Relaxed structures from a DFT study of these cases:
- Ti on Zn's site with added H near the interface of amorphous HfO2 on amorphous InGaZn4O7
- Ti on Zn's site near the interface of amorphous HfO2 on amorphous InGaZn4O7

They can include metastable forms and reference structures, such as a clean host or a free molecule. Learned potentials proposed many of the starting structures, and made any amorphous part.

A periodic cell (Ga11Hf40In11O157TiZn43, charge +1, net moment 1 μB), relaxed in r2SCAN:
263
Lattice="11 0 0 0 11 0 0 0 26.5684" pbc="T T T"
O 4.381 8.58 0.109
O 2.923 6.469 0.648
O 10.894 7.124 0.569
In 1.533 2.518 0.833
O 9.704 9.512 0.877
O 6.735 8.976 0.952
Zn 0.16 10.795 1.068
Zn 7.315 7.123 1.153
O 6.156 5.556 1.301
Zn 5.872 1.805 1.486
O 1.303 4.471 1.474
Zn 2.871 8.367 1.485
O 1.865 9.965 1.463
O 5.165 10.986 1.514
In 7.973 10.515 1.611
O 10.882 1.595 1.983
Zn 4.412 6.005 1.991
Zn 3.321 0.056 2.165
O 7.807 1.472 2.249
Zn 10.143 7.946 2.221
O 2.649 1.867 2.468
O 5.384 3.277 2.589
Zn 5.53 9.159 2.595
Ga 9.31 2.381 2.742
O 8.906 4.147 2.656
Zn 6.93 4.379 2.702
O 8.401 7.263 2.8
O 4.238 7.793 2.873
Zn 1.457 5.168 3.239
O 3.44 5.421 3.62
O 0.104 6.513 3.643
O 7.058 9.982 3.606
Zn 0.983 1.843 3.706
In 3.74 3.22 3.781
O 10.255 9.177 3.924
O 4.015 10.551 3.991
In 9.047 5.715 4.141
O 1.711 3.525 4.441
Zn 5.791 0.233 4.451
O 9.958 1.883 4.482
O 2.189 8.347 4.542
Zn 8.204 8.712 4.52
O 7.101 4.876 4.622
Ga 3.614 7.035 4.637
Zn 10.137 10.951 4.721
Ga 0.406 7.952 4.775
O 1.286 0.306 5.076
O 5.039 2.058 5.058
Ga 2.743 10.02 5.149
Zn 6.39 3.36 5.498
O 8.281 7.194 5.703
O 5.061 7.396 5.719
Zn 1.066 4.689 5.934
O 10.065 4.963 5.883
Zn 9.575 3.06 6.1
Zn 6.537 6.151 6.091
O 8.889 10.385 6.108
O 2.414 6.097 6.272
O 5.999 10.826 6.437
Ga 1.195 1.353 6.635
O 0.103 7.923 6.581
Zn 4.691 1.314 6.807
O 7.789 2.398 6.753
O 0.464 2.993 6.931
O 5.407 4.531 6.897
Zn 5.327 8.953 6.855
O 3.284 9.479 6.86
Ga 7.688 0.483 6.97
Zn 10.204 9.552 7.343
O 2.857 1.136 7.418
In 9.496 6.554 7.362
Zn 3.753 5.305 7.483
Zn 2.007 7.638 7.575
O 0.127 0.278 7.701
O 7.696 5.503 8.024
In 6.657 3.637 8.42
Ga 2.673 10.448 8.429
O 5.243 2.057 8.538
O 6.308 8.316 8.465
Zn 0.665 3.899 8.714
O 7.674 0.236 8.795
O 10.825 5.656 8.789
O 9.402 8.398 8.75
O 1.485 9.074 8.84
O 2.642 4.117 8.86
O 3.526 6.897 8.898
Zn 3.328 2.328 9.207
Ga 0.232 0.906 9.437
O 4.249 10.316 9.487
Zn 5.796 0.538 9.588
In 6.746 6.447 9.625
Zn 4.582 8.384 9.682
O 10.722 2.597 9.804
In 7.696 9.316 9.847
O 2.041 0.74 9.866
O 5.381 4.862 10.089
In 10.923 8.933 10.25
O 7.419 3.052 10.439
In 3.296 5.454 10.421
O 10.037 10.912 10.38
Zn 8.28 1.271 10.506
Ga 10.416 5.944 10.536
O 8.53 6.11 10.87
O 6.11 7.933 10.995
O 4.077 2.031 11.099
O 0.731 7.166 11.16
O 6.824 10.932 11.19
Zn 5.615 3.287 11.334
In 3.389 10.943 11.449
O 9.003 8.83 11.505
Zn 8.48 4.243 11.585
Zn 10.752 2.555 11.745
O 10.479 4.513 11.715
O 3.793 8.921 11.787
O 1.321 9.733 11.816
O 2.261 4.419 11.997
Zn 2.634 2.555 12.272
O 3.665 6.581 12.286
Zn 9.427 10.556 12.293
O 9.134 1.518 12.399
Ti 2.127 8.112 12.395
Zn 8.325 7.333 12.501
Ga 5.109 7.753 12.621
O 0.998 1.659 12.933
Zn 0.702 5.207 13.072
Zn 6.379 10.902 13.083
O 5.233 3.875 13.19
O 4.397 0.334 13.385
Zn 3.573 4.934 13.443
O 6.618 6.94 13.42
O 8.309 4.077 13.535
Zn 1.021 10.688 13.609
O 1.386 6.917 13.725
Zn 6.588 5.008 13.911
O 9.552 6.618 13.888
O 6.748 1.661 14.013
Ga 8.476 2.276 13.998
O 10.223 9.883 13.959
O 2.32 9.119 14.064
O 2.976 2.75 14.27
O 7.26 9.607 14.286
Zn 10.757 8.015 14.352
O 0.024 4.112 14.614
O 4.668 8.158 14.581
Hf 4.912 2.212 14.682
Zn 4.026 10.099 14.901
Hf 1.101 2.413 14.975
O 3.106 5.523 15.198
O 9.679 1.591 15.298
Hf 9.356 5.163 15.269
O 1.36 0.457 15.43
Hf 6.662 7.818 15.449
Hf 2.617 7.488 15.451
Hf 8.848 10.255 15.472
O 7.348 5.832 15.562
O 5.066 3.75 16.045
O 4.74 0.762 16.086
O 0.744 7.959 16.111
O 8.577 8.328 16.138
O 8.197 3.687 16.167
O 7.624 0.523 16.496
O 1.827 3.192 16.731
O 3.127 9.18 16.688
O 10.324 9.97 16.83
O 5.953 9.209 16.909
Hf 3.328 4.63 16.998
O 9.822 5.993 17.034
O 5.621 6.703 16.955
Hf 1.385 10.27 17.068
Hf 8.745 2.093 17.285
Hf 6.617 4.775 17.311
O 3.042 6.653 17.473
Hf 10.245 7.919 17.545
Hf 5.875 0.155 17.624
Hf 4.58 8.061 17.991
O 10.219 3.544 18.099
O 1.905 0.769 18.181
O 7.236 2.968 18.332
O 10.186 1.054 18.356
O 4.797 4.492 18.442
Hf 0.863 2.401 18.573
O 7.676 5.878 18.712
O 0.724 9.086 18.683
O 4.677 9.999 18.879
O 7.49 0.397 18.967
O 8.887 8.652 18.953
O 2.229 4.049 19.112
O 5.105 1.608 19.18
Hf 9.506 5.132 19.199
O 0.145 6.567 19.184
Hf 9.275 10.651 19.608
O 5.546 7.513 19.741
Hf 4.17 3.375 20.04
Hf 7.151 2.076 20.321
Hf 7.617 7.714 20.254
O 8.586 3.668 20.411
Hf 1.575 5.604 20.35
Hf 4.345 0.096 20.506
O 0.548 2.124 20.548
O 2.638 7.451 20.628
Hf 1.173 8.914 20.579
O 2.402 10.458 20.662
O 8.91 1.163 20.876
O 10.798 4.691 20.88
O 8.873 6.427 20.977
O 10.804 10.388 21.024
O 3.288 1.819 21.065
O 5.843 3.508 21.091
O 8.252 9.559 21.239
O 3.4 4.888 21.291
O 6.112 0.592 21.421
Hf 4.636 7.406 21.643
Hf 9.893 2.783 21.659
O 4.688 9.483 21.79
Hf 1.564 0.916 21.882
O 10.946 7.906 22.031
O 6.656 7.996 22.126
O 1.309 5.826 22.441
O 5.675 5.9 22.569
Hf 10.03 5.963 22.608
O 7.785 2.579 22.67
Hf 6.549 10.055 22.666
O 1.583 3.059 22.896
Hf 9.884 9.86 22.868
O 10.794 1.131 23.002
Hf 6.46 4.103 23.01
O 1.489 9.642 22.956
Hf 2.809 4.496 23.233
O 10.19 3.969 23.304
O 3.539 7.364 23.354
O 8.158 5.486 23.482
Hf 1.495 7.633 23.51
O 8.255 10.873 23.535
O 4.561 3.455 23.634
O 2.522 0.858 23.701
O 8.859 8.193 23.71
Hf 7.037 7.123 24.095
O 5.697 0.619 24.218
O 10.889 6.716 24.531
O 6.051 8.935 24.47
Hf 0.392 2.472 24.572
Hf 7.688 1.47 24.667
O 2.379 5.698 24.84
O 10.72 9.695 24.759
Hf 4.071 1.828 24.874
O 7.122 3.555 25.001
Zn 9.043 4.128 25.011
Hf 1.825 10.415 24.965
O 9.463 2.075 25.181
O 5.553 6.082 25.197
O 2.099 8.413 25.292
O 2.339 2.947 25.46
Hf 3.87 7.136 25.47
Hf 9.799 8.126 25.69
O 3.63 0.006 25.801
O 10.909 4.117 25.798
O 8.109 7.079 25.903
O 0.827 0.892 26.007
Hf 5.535 10.157 26.113
O 7.28 0.332 26.29
Zn 5.869 4.386 26.311
O 5.052 2.591 26.412
Hf 1.047 5.659 26.45

A periodic cell (Ga11Hf40In11O157TiZn43, charge +2), relaxed in r2SCAN:
263
Lattice="11 0 0 0 11 0 0 0 26.5684" pbc="T T T"
O 4.38 8.595 0.138
O 10.909 7.131 0.574
O 2.925 6.481 0.665
In 1.548 2.499 0.835
O 6.76 8.976 0.929
O 9.714 9.52 0.865
Zn 0.188 10.782 1.048
Zn 7.333 7.119 1.139
O 6.174 5.552 1.318
Zn 5.904 1.792 1.443
O 1.326 4.454 1.481
Zn 2.855 8.37 1.471
O 5.172 10.977 1.541
O 1.845 9.95 1.599
In 7.986 10.52 1.59
O 10.908 1.58 1.998
Zn 4.424 6.02 1.965
Zn 3.336 0.04 2.189
Zn 10.163 7.959 2.198
O 7.832 1.453 2.296
O 2.672 1.858 2.472
O 5.449 3.236 2.61
Zn 5.55 9.146 2.55
Ga 9.342 2.366 2.744
O 8.941 4.133 2.663
Zn 6.967 4.372 2.686
O 8.43 7.256 2.799
O 4.251 7.797 2.874
Zn 1.494 5.152 3.233
O 3.475 5.41 3.61
O 7.076 9.957 3.592
Zn 1.02 1.828 3.706
In 3.772 3.212 3.746
O 0.141 6.488 3.653
O 10.286 9.16 3.911
O 4.036 10.561 4.026
In 9.088 5.703 4.127
Zn 5.826 0.249 4.388
O 9.998 1.873 4.491
O 1.755 3.504 4.45
Zn 8.229 8.677 4.47
O 7.141 4.868 4.62
Ga 3.655 7.036 4.597
O 2.225 8.336 4.595
Zn 10.178 10.938 4.69
Ga 0.437 7.941 4.756
O 1.309 0.291 5.096
O 5.057 2.058 5.051
Ga 2.773 10.018 5.175
Zn 6.407 3.353 5.456
O 8.316 7.181 5.694
O 5.09 7.366 5.7
Zn 1.092 4.66 5.925
O 10.096 4.947 5.883
Zn 9.609 3.049 6.089
Zn 6.575 6.138 6.071
O 8.938 10.387 6.084
O 2.425 6.06 6.264
O 6.049 10.836 6.389
Ga 1.221 1.336 6.65
O 0.124 7.912 6.564
O 7.815 2.401 6.73
Zn 5.42 8.973 6.715
Zn 4.707 1.286 6.777
Ga 7.734 0.484 6.928
O 0.491 2.977 6.948
O 5.443 4.51 6.899
O 3.354 9.481 6.885
In 9.538 6.541 7.341
Zn 10.235 9.549 7.319
O 2.889 1.116 7.42
Zn 3.77 5.263 7.445
Zn 2.027 7.622 7.517
O 0.158 0.264 7.722
O 7.751 5.454 8.011
O 6.414 8.3 8.319
In 6.689 3.591 8.389
O 5.277 2.007 8.517
Ga 2.707 10.427 8.461
O 7.747 0.242 8.743
Zn 0.679 3.892 8.733
O 9.445 8.384 8.733
O 10.832 5.652 8.812
O 3.549 6.855 8.815
O 1.516 9.034 8.809
O 2.658 4.111 8.868
Zn 3.356 2.322 9.21
Zn 4.684 8.319 9.377
Ga 0.292 0.908 9.45
Zn 5.818 0.504 9.579
In 6.812 6.404 9.585
O 4.258 10.213 9.582
O 10.732 2.581 9.819
In 7.744 9.316 9.781
O 2.096 0.726 9.853
O 5.396 4.89 10.101
In 10.968 8.94 10.221
O 7.426 3.067 10.4
In 3.341 5.485 10.396
O 10.144 10.885 10.421
Zn 8.319 1.29 10.467
Ga 10.371 5.932 10.547
O 6.085 7.932 10.807
O 8.507 6.093 10.896
O 4.096 2.056 11.067
O 6.935 10.944 11.092
O 0.604 7.194 11.23
Zn 5.622 3.29 11.334
O 8.985 8.832 11.482
In 3.453 10.937 11.508
Zn 8.471 4.222 11.614
O 10.495 4.498 11.714
O 1.609 9.704 11.746
Zn 10.739 2.532 11.774
O 2.388 4.561 12.029
O 3.571 7.17 11.987
Zn 9.457 10.55 12.297
O 9.097 1.513 12.375
Zn 2.698 2.564 12.361
Zn 8.333 7.359 12.536
Ga 5.24 7.94 12.484
Ti 1.975 8 12.474
O 4.843 9.709 12.605
O 1.004 1.705 12.955
Zn 6.496 10.773 12.979
Zn 0.643 5.197 13.116
O 5.193 3.916 13.161
O 6.542 7.004 13.388
O 3.715 0.793 13.486
O 8.223 4.041 13.525
Zn 3.524 4.864 13.599
Zn 1.13 10.723 13.665
O 1.313 6.888 13.808
O 6.599 1.585 13.854
Zn 6.524 5.04 13.916
O 9.527 6.585 13.873
O 10.294 9.891 13.933
Ga 8.348 2.232 13.977
O 2.334 9.097 14.051
O 7.319 9.575 14.285
O 2.869 3.047 14.365
Zn 10.652 8.004 14.479
O 10.95 4.114 14.623
Zn 4.107 10.114 14.592
Hf 4.799 2.176 14.659
O 4.602 8.169 14.914
Hf 1.053 2.45 15.007
O 9.589 1.561 15.246
O 3.152 5.646 15.246
Hf 9.292 5.151 15.3
O 1.303 0.503 15.498
O 7.293 5.84 15.529
Hf 6.631 7.841 15.504
Hf 8.872 10.305 15.452
Hf 2.636 7.577 15.565
O 4.766 0.691 16.014
O 5.018 3.746 16.036
O 8.61 8.319 16.1
O 8.146 3.668 16.164
O 0.708 8.036 16.162
O 7.582 0.549 16.433
O 1.76 3.241 16.766
O 3.019 9.179 16.916
O 10.256 10.01 16.859
Hf 3.314 4.64 17.006
O 9.786 6.003 17.03
O 5.667 6.705 17.046
O 6.032 9.213 16.997
Hf 1.34 10.326 17.153
Hf 8.702 2.078 17.316
Hf 6.586 4.788 17.329
O 3.056 6.639 17.541
Hf 5.879 0.163 17.611
Hf 10.189 7.946 17.558
Hf 4.585 8.089 18.023
O 10.174 3.555 18.105
O 1.931 0.831 18.229
O 10.215 1.076 18.342
O 7.232 3.011 18.359
O 4.787 4.482 18.439
Hf 0.851 2.443 18.585
O 7.668 5.886 18.736
O 0.545 9.205 18.778
O 7.565 0.475 18.893
O 8.806 8.681 18.936
O 4.721 10.017 18.914
O 2.229 4.071 19.134
O 5.122 1.621 19.187
Hf 9.492 5.143 19.211
O 0.133 6.589 19.175
Hf 9.327 10.648 19.593
O 5.528 7.516 19.776
Hf 4.17 3.394 20.051
Hf 7.157 2.085 20.319
Hf 1.573 5.642 20.336
Hf 7.6 7.724 20.259
O 8.572 3.692 20.448
Hf 4.348 0.116 20.515
O 0.541 2.16 20.568
O 2.628 7.487 20.629
Hf 1.172 8.951 20.626
O 2.399 10.497 20.652
O 8.919 1.172 20.862
O 10.796 4.716 20.887
O 8.874 6.454 20.986
O 3.295 1.849 21.076
O 5.846 3.518 21.103
O 10.81 10.437 21.076
O 8.267 9.572 21.248
O 3.419 4.939 21.286
O 6.131 0.592 21.413
Hf 9.884 2.791 21.67
Hf 4.627 7.422 21.659
O 4.673 9.502 21.812
Hf 1.565 0.953 21.876
O 10.931 7.936 22.059
O 6.648 8.018 22.138
O 1.308 5.854 22.437
O 5.681 5.92 22.605
Hf 10.036 5.967 22.597
O 7.788 2.573 22.693
Hf 6.536 10.066 22.676
O 1.608 3.094 22.921
O 1.555 9.632 22.938
Hf 9.849 9.88 22.867
O 10.806 1.154 23.027
Hf 6.465 4.113 23.007
Hf 2.826 4.542 23.222
O 10.199 3.974 23.317
O 3.527 7.348 23.368
O 8.164 5.492 23.483
Hf 1.483 7.647 23.527
O 4.564 3.477 23.647
O 8.238 10.883 23.562
O 2.544 0.878 23.687
O 8.834 8.214 23.734
Hf 7.032 7.124 24.096
O 5.687 0.623 24.232
O 10.884 6.715 24.539
O 6.027 8.933 24.487
Hf 0.389 2.498 24.578
Hf 7.687 1.499 24.671
O 10.745 9.677 24.73
Hf 4.063 1.847 24.872
O 2.38 5.705 24.86
Hf 1.832 10.429 24.922
O 7.118 3.573 25.007
Zn 9.039 4.156 25.015
O 9.461 2.085 25.201
O 5.55 6.103 25.231
O 2.11 8.438 25.306
O 2.33 2.943 25.485
Hf 3.869 7.156 25.477
Hf 9.801 8.122 25.677
O 3.618 0.019 25.816
O 10.894 4.129 25.821
O 8.126 7.05 25.905
O 0.832 0.877 26.009
Hf 5.524 10.172 26.102
O 7.241 0.388 26.324
Zn 5.86 4.401 26.303
O 5.039 2.611 26.424
Hf 1.048 5.651 26.458

A periodic cell (Ga11Hf40In11O157TiZn43, charge +2), relaxed in r2SCAN:
263
Lattice="11 0 0 0 11 0 0 0 26.5684" pbc="T T T"
O 4.397 8.607 0.129
O 2.953 6.467 0.649
O 10.956 7.109 0.558
In 1.488 2.509 0.844
O 6.784 8.967 0.901
O 9.721 9.488 0.886
Zn 0.156 10.784 1.039
Zn 7.329 7.099 1.094
O 6.167 5.541 1.308
Zn 5.888 1.788 1.438
Zn 2.845 8.363 1.404
O 1.302 4.471 1.481
O 1.855 9.959 1.49
O 5.159 10.97 1.535
In 7.992 10.516 1.569
Zn 4.41 5.991 1.947
O 10.86 1.569 2.01
Zn 3.317 0.041 2.178
Zn 10.172 7.919 2.177
O 7.792 1.442 2.297
O 2.619 1.845 2.488
Zn 5.54 9.143 2.467
O 5.388 3.235 2.598
O 8.891 4.127 2.646
Ga 9.297 2.364 2.731
Zn 6.917 4.357 2.677
O 8.421 7.239 2.77
O 4.245 7.805 2.834
Zn 1.462 5.168 3.229
O 3.441 5.428 3.616
O 7.035 9.952 3.575
Zn 0.973 1.833 3.715
In 3.718 3.208 3.74
O 0.097 6.49 3.675
O 10.24 9.151 3.934
O 3.96 10.561 4.049
In 9.043 5.682 4.101
Zn 5.763 0.206 4.39
Zn 8.169 8.619 4.357
O 9.944 1.883 4.479
O 1.707 3.512 4.454
Ga 3.648 7.089 4.519
O 7.084 4.875 4.609
O 2.181 8.329 4.579
Zn 10.099 10.947 4.634
Ga 0.396 7.934 4.788
O 5.007 2.047 5.042
O 1.243 0.283 5.105
Ga 2.698 10.011 5.193
Zn 6.335 3.363 5.443
O 8.258 7.189 5.653
O 5.007 7.381 5.717
Zn 1.012 4.636 5.926
O 10.021 4.924 5.87
Zn 6.505 6.149 6.05
Zn 9.524 3.028 6.072
O 8.887 10.521 6.087
O 2.277 6.045 6.331
O 5.958 10.828 6.412
O 0.078 7.958 6.606
Ga 1.171 1.29 6.669
O 7.726 2.435 6.739
Zn 4.63 1.304 6.769
Zn 5.295 8.972 6.775
Ga 7.626 0.529 6.937
O 0.392 2.908 6.945
O 5.361 4.521 6.872
O 3.186 9.457 6.937
Zn 10.086 9.57 7.236
In 9.45 6.533 7.286
Zn 3.705 5.304 7.402
O 2.837 1.123 7.465
Zn 1.981 7.624 7.578
O 0.279 0.108 7.806
O 7.65 5.513 7.995
In 6.6 3.651 8.392
O 6.267 8.325 8.37
O 5.226 2.037 8.502
Ga 2.605 10.417 8.529
O 9.248 8.4 8.635
Zn 0.631 3.876 8.686
O 10.729 5.614 8.735
O 7.694 0.268 8.75
O 3.529 6.836 8.806
O 2.581 4.11 8.89
O 1.581 8.927 9.106
Zn 3.31 2.335 9.194
Ga 0.275 0.922 9.482
Zn 4.56 8.326 9.531
Zn 5.753 0.547 9.571
In 6.725 6.473 9.587
O 4.207 10.253 9.613
O 10.678 2.588 9.811
In 7.572 9.353 9.812
O 2.058 0.73 9.927
O 5.373 4.905 10.071
In 10.71 8.907 10.057
Zn 8.264 1.354 10.432
O 7.376 3.12 10.399
In 3.335 5.448 10.388
O 10.136 10.882 10.422
Ga 10.247 5.855 10.451
O 8.433 6.106 10.874
O 6.081 8.006 10.889
O 6.884 0.024 11.097
O 4.035 2.19 11.061
O 0.447 7.187 11.072
Zn 5.598 3.357 11.373
O 8.921 8.856 11.436
In 3.451 0.07 11.546
Zn 8.404 4.252 11.639
O 10.458 4.546 11.719
O 3.606 7.331 11.709
Zn 10.737 2.599 11.777
Ti 1.903 7.964 11.983
O 2.367 4.775 12.148
O 1.773 9.74 12.091
Zn 9.418 10.604 12.243
O 9.068 1.591 12.309
Zn 2.701 2.736 12.404
Zn 8.311 7.376 12.53
Ga 5.185 8.037 12.613
O 4.801 9.838 12.631
O 1.008 1.859 12.991
Zn 6.469 10.833 12.982
Zn 0.487 5.464 13.135
O 5.151 4.026 13.175
O 6.556 7.027 13.397
O 3.683 0.972 13.481
O 8.203 4.118 13.553
O 1.486 7.278 13.603
O 6.558 1.649 13.819
Zn 3.511 5.007 13.772
O 9.658 6.644 13.806
O 10.26 9.992 13.85
Zn 1.061 10.947 13.81
Ga 8.299 2.292 13.904
Zn 6.503 5.09 13.972
O 7.257 9.585 14.264
O 2.929 3.197 14.405
Zn 10.704 8.162 14.4
O 4.527 8.181 14.618
Zn 4.084 10.288 14.598
Hf 4.809 2.239 14.702
O 10.934 4.317 14.658
Hf 1.112 2.729 15.03
O 2.19 9.755 14.953
O 9.374 1.537 15.194
Hf 9.275 5.294 15.38
Hf 8.809 10.309 15.401
O 3.045 5.785 15.451
Hf 2.599 7.76 15.481
Hf 6.548 7.855 15.527
O 7.278 5.903 15.6
O 1.006 0.899 15.659
O 4.784 0.686 16.017
O 5.071 3.794 16.025
O 0.655 7.699 16.069
O 8.532 8.309 16.088
O 8.219 3.752 16.201
O 7.587 0.436 16.542
O 10.392 9.889 16.547
O 1.816 3.364 16.82
O 5.372 6.588 16.978
O 5.888 9.112 16.978
Hf 1.393 10.354 16.956
Hf 8.761 2.07 17.237
Hf 3.373 4.673 17.174
O 9.799 6 17.168
O 2.925 8.794 17.199
Hf 6.602 4.7 17.376
Hf 10.207 7.991 17.515
Hf 5.874 0.084 17.676
O 2.031 0.777 18.131
O 10.227 3.487 18.081
O 10.205 0.971 18.244
Hf 4.512 7.922 18.207
O 7.247 2.861 18.309
O 2.998 6.28 18.339
Hf 0.909 2.342 18.543
O 4.892 4.279 18.499
O 0.441 9.374 18.63
O 7.655 5.791 18.727
O 8.803 8.664 18.896
O 7.509 0.3 19.001
O 4.756 9.891 18.958
O 5.109 1.501 19.205
O 2.32 3.846 19.204
Hf 9.534 5.108 19.208
O 0.278 6.849 19.28
Hf 9.361 10.612 19.584
O 5.649 7.43 19.836
Hf 4.189 3.241 20.101
Hf 1.82 5.684 20.126
Hf 7.201 1.995 20.325
Hf 7.676 7.725 20.306
O 8.636 3.643 20.385
Hf 1.095 8.798 20.417
O 0.621 2.016 20.521
O 2.404 10.334 20.582
Hf 4.362 10.983 20.556
O 10.936 4.685 20.739
O 2.741 7.57 20.665
O 8.989 1.14 20.828
O 8.97 6.411 20.928
O 10.876 10.354 21.049
O 5.897 3.427 21.107
O 3.339 1.687 21.177
O 3.559 4.986 21.208
O 8.355 9.524 21.267
O 6.165 0.527 21.43
Hf 10 2.753 21.591
Hf 4.697 7.378 21.687
Hf 1.586 0.747 21.857
O 4.713 9.448 21.881
O 10.957 7.97 22.057
O 6.716 7.995 22.165
O 1.399 5.918 22.323
Hf 10.195 5.911 22.495
O 5.753 5.887 22.642
O 7.859 2.537 22.659
Hf 6.585 10.047 22.727
O 1.71 3.203 22.928
Hf 9.907 9.866 22.867
O 10.831 1.15 22.951
Hf 6.539 4.069 22.979
O 1.591 9.714 23.002
O 10.296 3.952 23.218
Hf 2.926 4.634 23.151
O 8.273 5.487 23.441
O 3.58 7.305 23.372
Hf 1.546 7.693 23.465
O 8.289 10.884 23.549
O 4.619 3.473 23.627
O 2.386 0.97 23.781
O 8.853 8.256 23.775
Hf 7.111 7.079 24.099
O 5.725 0.585 24.224
Hf 0.523 2.464 24.503
O 10.959 6.718 24.48
O 6.057 8.889 24.505
Hf 7.757 1.5 24.654
O 2.45 5.679 24.845
O 10.767 9.69 24.764
Hf 4.067 1.874 24.858
Zn 9.132 4.141 24.917
O 7.18 3.569 24.969
Hf 1.841 10.424 25.007
O 9.54 2.089 25.118
O 5.604 6.106 25.252
O 2.141 8.406 25.287
Hf 3.917 7.15 25.467
O 2.395 2.922 25.565
O 10.978 4.101 25.75
Hf 9.854 8.095 25.651
O 3.663 0.023 25.776
O 8.191 6.998 25.909
O 0.826 0.885 26.049
Hf 5.556 10.178 26.061
O 7.28 0.383 26.309
Zn 5.905 4.39 26.262
O 5.106 2.595 26.387
Hf 1.093 5.636 26.408
